Relaxed crystal structures

SrZnNF (P4/nmm), relaxed in r2SCAN+rVV10:
{"group": "P4/nmm", "origin": 2, "cell": {"a": 3.656, "c": 8.376}, "sites": [["F", "2a", 0.75, 0.25, 0], ["Zn", "2b", 0.75, 0.25, 0.5], ["Sr", "2c", 0.25, 0.25, 0.1854], ["N", "2c", 0.25, 0.25, 0.6332]]}

SrSnN2 (I-42d), relaxed in PBE0:
{"group": "I-42d", "cell": {"a": 5.883, "c": 7.834}, "sites": [["Sn", "4a", 0, 0, 0], ["Sr", "4b", 0, 0, 0.5], ["N", "8d", 0.182, 0.25, 0.125]]}

SrSnN2 (R-3m), relaxed in PBE0:
{"group": "R-3m", "cell": {"a": 3.376, "c": 17.307}, "sites": [["Sr", "3a", 0, 0, 0], ["Sn", "3b", 0, 0, 0.5], ["N", "6c", 0, 0, 0.2343]]}
